Relaxed surfaces of CoMn2 (I4/mmm)

Miller indices refer to the conventional cell with roughly a = 2.9 Å, c = 8.8 Å. A slab's termination, or an adsorbate's site, needn't be the most stable one. Unless it was free, the lattice is the bulk crystal's, which may come from another functional.

A (001) slab (4 Co and 8 Mn atoms), relaxed in r2SCAN:
12
Lattice="2.974 0 0 0 2.974 0 0 0 29.7942" pbc="T T F"
Mn 1.487 1.487 7.112
Co 0 0 8.486
Mn 1.487 1.487 9.872
Mn 0 0 11.391
Co 1.487 1.487 12.767
Mn 0 0 14.143
Mn 1.487 1.487 15.652
Co 0 0 17.027
Mn 1.487 1.487 18.403
Mn 0 0 19.921
Co 1.487 1.487 21.308
Mn 0 0 22.683
